Relaxed structures from a DFT study of the etch step (*Ge)2(*GeCl)SiCl + HCl(g) → (*Ge)(*GeCl)SiCl2 + *GeH (HCl breaking the Si-Ge back bond) on Si0.5Ge0.5(100)-(2×1), with one Cl on each dimer atom

They can include metastable forms, forms that only their symmetry keeps from distorting, and reference structures, such as a clean host or a free molecule. Many lattices were held, and may come from another functional. Learned potentials proposed many of the starting structures, and made any amorphous part.

A slab (9 Cl, 28 Ge, 17 H and 28 Si atoms), relaxed in r2SCAN+rVV10 with the first 32 atoms held:
82
Lattice="11.0667 0 0 0 11.0667 0 0 0 27.5" pbc="T T F"
H 3.596 0.844 6.008
H 9.13 0.837 6.005
H 4.705 1.918 6.013
H 10.255 1.961 6.027
H 0.814 3.578 6.035
H 6.37 3.603 6.013
H 1.926 4.693 6.019
H 7.489 4.716 6.039
H 9.122 6.337 6.039
H 3.593 6.367 6
H 4.722 7.495 6.027
H 10.248 7.492 6.04
H 0.82 9.111 6.042
H 6.348 9.117 6.04
H 1.931 10.231 6.012
H 7.464 10.232 6.009
Ge 2.767 0 6.954
Ge 8.3 0 6.954
Si 0 2.767 6.954
Ge 5.533 2.767 6.954
Ge 2.767 5.533 6.954
Si 8.3 5.533 6.954
Si 0 8.3 6.954
Si 5.533 8.3 6.954
Si 1.383 1.383 8.337
Ge 6.917 1.383 8.337
Si 4.15 4.15 8.337
Ge 9.683 4.15 8.337
Si 1.383 6.917 8.337
Si 6.917 6.917 8.337
Ge 4.15 9.683 8.337
Ge 9.683 9.683 8.337
Si 2.723 2.812 9.668
Si 0.059 5.512 9.701
Ge 5.53 5.533 9.721
Ge 2.755 8.275 9.738
Si 8.263 8.293 9.681
Si 5.542 11.053 9.713
Ge 0.007 0.038 9.76
Ge 8.322 2.751 9.783
Ge 4.112 1.398 10.994
Ge 9.672 6.892 10.994
Si 1.385 4.14 11.136
Si 6.922 4.165 11.074
Si 1.402 9.688 11.067
Ge 6.896 9.653 11.145
Si 9.724 1.414 11.205
Ge 4.141 6.903 11.226
Ge 5.506 2.804 12.406
Si 8.279 5.537 12.369
Ge 0.014 8.291 12.395
Si 2.765 11.055 12.367
Si 0.048 2.779 12.554
Si 5.522 8.288 12.619
Ge 8.337 11.063 12.568
Ge 2.73 5.485 12.673
Si 1.438 1.306 13.81
Ge 9.664 4.23 13.85
Si 6.955 6.837 13.829
Si 9.763 9.643 13.847
Si 4.1 9.757 13.827
Ge 6.84 1.399 13.886
Ge 1.278 6.942 14.035
Ge 4.222 4.105 14.067
Ge 8.767 7.835 15.046
Si 0.427 10.651 15.049
Si 5.055 0.402 15.101
Ge 3.289 2.1 15.142
Ge 7.801 3.271 15.105
Ge 2.208 8.952 15.082
Si 6.134 5.077 15.168
Si 10.443 6.057 15.189
Cl 2.732 5.403 16.815
Cl 10.942 0.079 16.953
H 2.822 6.689 17.037
Cl 5.579 10.956 17.007
Cl 8.289 2.705 17.139
Cl 6.03 5.637 17.132
Cl 8.237 8.472 17.05
Cl 2.722 2.232 17.232
Cl 10.517 5.58 17.172
Cl 2.72 8.749 17.22

A slab (9 Cl, 28 Ge, 17 H and 28 Si atoms), relaxed in r2SCAN+rVV10 with the first 32 atoms held:
82
Lattice="11.0667 0 0 0 11.0667 0 0 0 27.5" pbc="T T F"
H 3.596 0.844 6.008
H 9.13 0.837 6.005
H 4.705 1.918 6.013
H 10.255 1.961 6.027
H 0.814 3.578 6.035
H 6.37 3.603 6.013
H 1.926 4.693 6.019
H 7.489 4.716 6.039
H 9.122 6.337 6.039
H 3.593 6.367 6
H 4.722 7.495 6.027
H 10.248 7.492 6.04
H 0.82 9.111 6.042
H 6.348 9.117 6.04
H 1.931 10.231 6.012
H 7.464 10.232 6.009
Ge 2.767 0 6.954
Ge 8.3 0 6.954
Si 0 2.767 6.954
Ge 5.533 2.767 6.954
Ge 2.767 5.533 6.954
Si 8.3 5.533 6.954
Si 0 8.3 6.954
Si 5.533 8.3 6.954
Si 1.383 1.383 8.337
Ge 6.917 1.383 8.337
Si 4.15 4.15 8.337
Ge 9.683 4.15 8.337
Si 1.383 6.917 8.337
Si 6.917 6.917 8.337
Ge 4.15 9.683 8.337
Ge 9.683 9.683 8.337
Si 2.724 2.812 9.669
Si 0.059 5.512 9.699
Ge 5.528 5.535 9.721
Ge 2.754 8.275 9.74
Si 8.263 8.294 9.682
Si 5.542 11.053 9.712
Ge 0.007 0.037 9.761
Ge 8.323 2.75 9.784
Ge 4.109 1.392 10.995
Ge 9.677 6.895 10.992
Si 1.384 4.142 11.134
Si 6.92 4.164 11.071
Si 1.402 9.688 11.072
Ge 6.893 9.652 11.145
Si 9.724 1.41 11.205
Ge 4.142 6.903 11.229
Ge 5.505 2.8 12.402
Si 8.277 5.541 12.36
Ge 0.018 8.287 12.402
Si 2.767 11.051 12.375
Si 0.053 2.776 12.548
Si 5.515 8.295 12.626
Ge 8.335 11.057 12.568
Ge 2.729 5.485 12.675
Si 1.439 1.306 13.81
Ge 9.66 4.224 13.833
Si 6.955 6.839 13.825
Si 9.764 9.642 13.848
Si 4.088 9.753 13.847
Ge 6.836 1.392 13.881
Ge 1.306 6.963 14.048
Ge 4.216 4.093 14.062
Si 0.42 10.658 15.048
Si 5.055 0.4 15.108
Ge 7.801 3.266 15.092
Si 6.134 5.069 15.146
Si 10.452 6.059 15.142
Ge 8.768 7.832 15.05
Ge 2.208 8.969 15.148
Ge 3.285 2.098 15.157
Cl 2.886 5.552 16.823
Cl 10.887 0.127 16.926
Cl 5.622 10.957 17.002
Cl 8.29 2.737 17.137
H 1.628 5.348 17.056
Cl 10.577 5.544 17.148
Cl 6.014 5.622 17.113
Cl 8.273 8.419 17.078
Cl 2.704 2.221 17.242
Cl 2.682 8.876 17.259

A slab (9 Cl, 28 Ge, 17 H and 28 Si atoms), relaxed in r2SCAN+rVV10 with the first 32 atoms held:
82
Lattice="11.0667 0 0 0 11.0667 0 0 0 27.5" pbc="T T F"
H 3.596 0.844 6.008
H 9.13 0.837 6.005
H 4.705 1.918 6.013
H 10.255 1.961 6.027
H 0.814 3.578 6.035
H 6.37 3.603 6.013
H 1.926 4.693 6.019
H 7.489 4.716 6.039
H 9.122 6.337 6.039
H 3.593 6.367 6
H 4.722 7.495 6.027
H 10.248 7.492 6.04
H 0.82 9.111 6.042
H 6.348 9.117 6.04
H 1.931 10.231 6.012
H 7.464 10.232 6.009
Ge 2.767 0 6.954
Ge 8.3 0 6.954
Si 0 2.767 6.954
Ge 5.533 2.767 6.954
Ge 2.767 5.533 6.954
Si 8.3 5.533 6.954
Si 0 8.3 6.954
Si 5.533 8.3 6.954
Si 1.383 1.383 8.337
Ge 6.917 1.383 8.337
Si 4.15 4.15 8.337
Ge 9.683 4.15 8.337
Si 1.383 6.917 8.337
Si 6.917 6.917 8.337
Ge 4.15 9.683 8.337
Ge 9.683 9.683 8.337
Si 2.722 2.806 9.666
Si 0.05 5.513 9.7
Ge 5.536 5.534 9.721
Ge 2.752 8.283 9.74
Si 8.256 8.299 9.682
Si 5.546 11.048 9.713
Ge 0.002 0.044 9.761
Ge 8.331 2.743 9.785
Ge 4.109 1.383 10.99
Ge 9.66 6.898 10.992
Si 1.364 4.122 11.121
Si 6.938 4.165 11.069
Si 1.4 9.704 11.068
Si 9.715 1.399 11.223
Ge 4.16 6.921 11.217
Ge 6.903 9.662 11.161
Ge 5.534 2.774 12.374
Si 8.279 5.54 12.383
Ge 11.051 8.325 12.376
Si 2.767 11.054 12.384
Si 0.036 2.762 12.569
Ge 2.727 5.484 12.596
Si 5.537 8.304 12.641
Ge 8.336 11.059 12.622
Si 1.43 1.291 13.832
Ge 6.827 1.411 13.935
Ge 4.216 4.093 13.946
Ge 9.653 4.222 13.865
Si 6.967 6.842 13.857
Ge 1.291 6.954 13.921
Si 9.768 9.628 13.912
Si 4.104 9.767 13.853
Si 5.009 0.44 15.142
Ge 3.262 2.178 15.127
Ge 7.758 3.323 15.139
Si 6.036 5.095 15.136
Ge 8.811 7.774 15.103
Ge 2.243 8.873 15.088
Si 0.476 10.606 15.092
Si 10.548 6.027 15.152
Cl 11.064 0.053 17.012
Cl 11.026 5.525 17.075
Cl 5.55 5.618 17.051
Cl 8.262 8.303 17.132
Cl 5.496 10.992 17.058
Cl 2.707 2.702 17.152
Cl 8.274 2.831 17.184
Cl 2.771 8.408 17.153
H 2.574 6.217 18.464
Cl 2.729 5.55 19.549

A slab (9 Cl, 28 Ge, 17 H and 28 Si atoms), relaxed in r2SCAN+rVV10 with the first 32 atoms held:
82
Lattice="11.0667 0 0 0 11.0667 0 0 0 27.5" pbc="T T F"
H 3.596 0.844 6.008
H 9.13 0.837 6.005
H 4.705 1.918 6.013
H 10.255 1.961 6.027
H 0.814 3.578 6.035
H 6.37 3.603 6.013
H 1.926 4.693 6.019
H 7.489 4.716 6.039
H 9.122 6.337 6.039
H 3.593 6.367 6
H 4.722 7.495 6.027
H 10.248 7.492 6.04
H 0.82 9.111 6.042
H 6.348 9.117 6.04
H 1.931 10.231 6.012
H 7.464 10.232 6.009
Ge 2.767 0 6.954
Ge 8.3 0 6.954
Si 0 2.767 6.954
Ge 5.533 2.767 6.954
Ge 2.767 5.533 6.954
Si 8.3 5.533 6.954
Si 0 8.3 6.954
Si 5.533 8.3 6.954
Si 1.383 1.383 8.337
Ge 6.917 1.383 8.337
Si 4.15 4.15 8.337
Ge 9.683 4.15 8.337
Si 1.383 6.917 8.337
Si 6.917 6.917 8.337
Ge 4.15 9.683 8.337
Ge 9.683 9.683 8.337
Si 2.706 2.805 9.664
Si 0.044 5.511 9.704
Ge 5.567 5.52 9.719
Ge 2.759 8.283 9.732
Si 8.259 8.281 9.689
Si 5.548 11.038 9.714
Ge 11.053 0.079 9.76
Ge 8.331 2.748 9.791
Ge 4.095 1.376 10.967
Ge 9.648 6.868 11.018
Si 1.404 9.736 11.021
Si 1.342 4.115 11.132
Si 6.963 4.166 11.105
Ge 4.202 6.925 11.18
Ge 6.908 9.643 11.164
Si 9.706 1.43 11.259
Ge 5.516 2.754 12.342
Ge 11.059 8.36 12.3
Si 2.755 11.058 12.371
Ge 2.781 5.473 12.517
Si 8.295 5.524 12.481
Ge 8.334 11.039 12.62
Si 0.005 2.807 12.653
Si 5.543 8.286 12.657
Ge 1.384 7.016 13.737
Si 1.413 1.285 13.827
Si 4.071 9.741 13.836
Ge 6.753 1.34 13.885
Ge 4.211 4.082 13.911
Si 6.956 6.826 13.924
Si 9.8 9.61 13.882
Ge 9.58 4.206 14.075
H 0.27 6.13 14.336
Si 4.942 0.416 15.13
Ge 3.24 2.18 15.094
Ge 2.233 8.852 15.095
Si 0.483 10.59 15.089
Ge 7.639 3.175 15.172
Si 5.984 5.05 15.182
Ge 8.769 7.865 15.159
Si 9.955 5.833 15.897
Cl 0.68 5.774 16.893
Cl 7.967 8.844 16.927
Cl 0.026 0.009 17.019
Cl 5.258 5.599 17.015
Cl 8.139 2.239 17.071
Cl 2.69 2.667 17.134
Cl 2.822 8.44 17.136
Cl 5.314 11.051 17.087
Cl 8.643 5.437 17.441

A slab (9 Cl, 28 Ge, 17 H and 28 Si atoms), relaxed in r2SCAN+rVV10 with the first 32 atoms held:
82
Lattice="11.0667 0 0 0 11.0667 0 0 0 27.5" pbc="T T F"
H 3.596 0.844 6.008
H 9.13 0.837 6.006
H 4.704 1.918 6.013
H 10.255 1.961 6.027
H 0.814 3.578 6.035
H 6.37 3.603 6.013
H 1.926 4.693 6.019
H 7.489 4.716 6.039
H 9.122 6.337 6.039
H 3.593 6.368 6
H 4.722 7.494 6.027
H 10.248 7.492 6.04
H 0.82 9.111 6.042
H 6.348 9.117 6.04
H 1.931 10.231 6.012
H 7.464 10.232 6.009
Ge 2.767 0 6.954
Ge 8.3 0 6.954
Si 0 2.767 6.954
Ge 5.533 2.767 6.954
Ge 2.767 5.533 6.954
Si 8.3 5.533 6.954
Si 0 8.3 6.954
Si 5.533 8.3 6.954
Si 1.383 1.383 8.337
Ge 6.917 1.383 8.337
Si 4.15 4.15 8.337
Ge 9.683 4.15 8.337
Si 1.383 6.917 8.337
Si 6.917 6.917 8.337
Ge 4.15 9.683 8.337
Ge 9.683 9.683 8.337
Si 2.721 2.824 9.664
Si 0.051 5.52 9.704
Ge 5.506 5.55 9.725
Ge 2.747 8.282 9.748
Si 8.272 8.295 9.689
Si 5.553 11.046 9.712
Ge 0.017 0.01 9.756
Ge 8.327 2.742 9.771
Ge 4.112 1.396 10.964
Si 6.916 4.169 11.031
Ge 9.684 6.907 11.019
Si 1.365 4.142 11.135
Si 1.4 9.677 11.109
Si 9.709 1.362 11.172
Ge 6.916 9.657 11.162
Ge 4.127 6.932 11.26
Si 8.258 5.529 12.335
Si 2.795 0.002 12.361
Ge 5.527 2.792 12.351
Si 0.038 2.703 12.485
Ge 11.06 8.305 12.477
Si 5.555 8.309 12.647
Ge 8.348 11.064 12.622
Ge 2.67 5.521 12.692
Ge 9.622 4.129 13.707
Si 1.448 1.304 13.79
Si 6.992 6.824 13.841
Si 4.173 9.841 13.829
Ge 6.85 1.454 13.907
Ge 4.235 4.126 13.937
Si 9.784 9.669 13.96
Ge 1.291 7.034 14.143
H 10.569 5.176 14.322
Si 5.031 0.526 15.135
Ge 3.262 2.222 15.084
Ge 7.796 3.332 15.135
Si 6.07 5.09 15.141
Ge 2.373 8.992 15.129
Si 0.518 10.676 15.123
Ge 8.707 7.875 15.161
Si 10.728 6.735 15.969
Cl 11.049 0.387 16.941
Cl 7.671 8.673 16.899
Cl 10.717 4.95 16.967
Cl 3.302 8.48 17.03
Cl 5.434 0.197 17.106
Cl 2.729 2.753 17.118
Cl 5.63 5.564 17.078
Cl 8.188 2.716 17.173
Cl 0.059 8.075 17.477
